Relaxed surfaces of BiSbSe3 (Pnma)

Miller indices refer to the conventional cell with roughly a = 11.8 Å, b = 4.1 Å, c = 11.6 Å. A slab's termination, or an adsorbate's site, needn't be the most stable one. Unless it was free, the lattice is the bulk crystal's, which may come from another functional.

A (100) slab (4 Bi, 4 Sb and 12 Se atoms), relaxed in r2SCAN+rVV10:
20
Lattice="4.0654 0 0 0 11.5777 0 0 0 25.4227" pbc="T T F"
Se 1.016 2.18 7.115
Sb 3.049 0.558 7.96
Se 3.049 5.237 8.037
Se 1.016 9.997 9.094
Bi 1.016 3.962 9.395
Bi 3.049 7.746 9.953
Se 3.049 1.488 10.352
Se 1.016 6.36 11.262
Sb 1.016 11.049 11.467
Se 3.049 9.311 12.279
Se 1.016 3.522 13.143
Sb 3.049 5.261 13.956
Se 3.049 0.571 14.161
Se 1.016 7.277 15.071
Bi 1.016 1.957 15.47
Bi 3.049 9.751 16.028
Se 3.049 4.208 16.329
Se 1.016 11.026 17.386
Sb 1.016 6.346 17.463
Se 3.049 7.968 18.308

A (301) slab (12 Bi, 12 Sb and 36 Se atoms), relaxed in r2SCAN+rVV10 with the first 28 atoms held:
60
Lattice="4.0654 0 0 0 36.7159 0 0 0 28.172" pbc="T T F"
Bi 3.049 7.156 11.692
Sb 1.016 20.836 11.832
Se 3.049 18.956 11.971
Sb 1.016 3.472 12.173
Sb 3.049 14.575 12.246
Se 1.016 35.807 12.448
Sb 3.049 33.926 12.587
Bi 1.016 10.891 12.726
Bi 3.049 29.173 12.946
Se 1.016 31.65 12.99
Se 3.049 4.872 13.436
Se 1.016 7.923 13.433
Se 1.016 27.5 13.85
Se 1.016 16.125 13.961
Se 3.049 12.874 14.211
Se 3.049 1.499 14.322
Se 3.049 21.076 14.739
Se 1.016 24.127 14.736
Se 3.049 34.065 15.182
Bi 1.016 36.541 15.226
Bi 3.049 18.108 15.445
Sb 1.016 31.789 15.585
Se 3.049 29.908 15.724
Sb 1.016 14.424 15.926
Sb 3.049 25.527 15.999
Se 1.016 10.043 16.201
Sb 3.049 8.163 16.34
Bi 1.016 21.843 16.48
Se 1.016 1.777 7.344
Sb 3.049 3.226 8.507
Se 1.016 24.863 8.651
Sb 3.049 23.011 8.902
Se 3.049 34.629 9.069
Bi 3.049 18.18 9.347
Se 1.016 20.74 9.261
Bi 1.016 36.422 9.477
Se 1.016 16.417 9.724
Se 1.016 5.069 10.14
Se 3.049 27.421 10.504
Se 3.049 1.829 10.664
Se 3.049 10.087 10.98
Se 1.016 13.157 11.026
Bi 1.016 25.712 11.354
Se 3.049 23.134 11.475
Se 1.016 5.865 16.697
Bi 3.049 3.287 16.818
Se 3.049 15.842 17.146
Se 1.016 18.912 17.192
Se 1.016 27.17 17.508
Se 1.016 1.578 17.668
Se 3.049 23.93 18.032
Se 3.049 12.582 18.448
Bi 3.049 29.292 18.695
Bi 1.016 10.819 18.825
Se 3.049 8.259 18.911
Se 1.016 31.086 19.103
Sb 1.016 5.988 19.27
Se 3.049 4.136 19.521
Sb 1.016 25.773 19.665
Se 3.049 27.222 20.828

A (201) slab (8 Bi, 8 Sb and 24 Se atoms), relaxed in r2SCAN+rVV10:
40
Lattice="4.0654 0 0 0 26.0353 0 0 0 24.8252" pbc="T T F"
Se 1.016 4.54 7.526
Bi 3.049 17.082 8.011
Se 1.016 15.271 8.103
Se 1.016 19.628 8.333
Sb 3.049 21.907 8.362
Se 1.016 23.776 8.472
Se 3.049 8.895 8.566
Sb 1.016 2.618 9.138
Se 1.016 11.999 9.076
Bi 3.049 6.062 9.247
Bi 1.016 9.522 10.401
Sb 3.049 13.124 10.562
Se 3.049 3.459 10.718
Se 3.049 17.38 10.707
Se 3.049 25.949 10.751
Sb 1.016 19.313 10.899
Se 3.049 21.587 10.923
Se 1.016 6.512 11.135
Bi 1.016 24.153 11.279
Se 3.049 11.117 12.222
Se 1.016 14.333 12.604
Bi 3.049 1.296 13.546
Se 3.049 18.938 13.69
Se 1.016 3.863 13.903
Sb 3.049 6.136 13.926
Se 1.016 8.07 14.118
Se 1.016 21.991 14.108
Se 1.016 25.536 14.074
Sb 1.016 12.325 14.263
Bi 3.049 15.928 14.424
Bi 1.016 19.387 15.578
Se 3.049 13.45 15.749
Sb 3.049 22.832 15.688
Se 1.016 16.555 16.259
Se 3.049 1.674 16.353
Sb 1.016 3.543 16.463
Se 3.049 5.822 16.493
Se 3.049 10.178 16.722
Bi 1.016 8.368 16.814
Se 3.049 20.909 17.3
